Relaxed crystal structures

Fe2MnAl (Fm-3m), relaxed in revTPSS:
{"group": "Fm-3m", "cell": {"a": 5.6}, "sites": [["Fe", "8c", 0.25, 0.25, 0.25], ["Mn", "4a", 0, 0, 0], ["Al", "4b", 0.5, 0.5, 0.5]]}
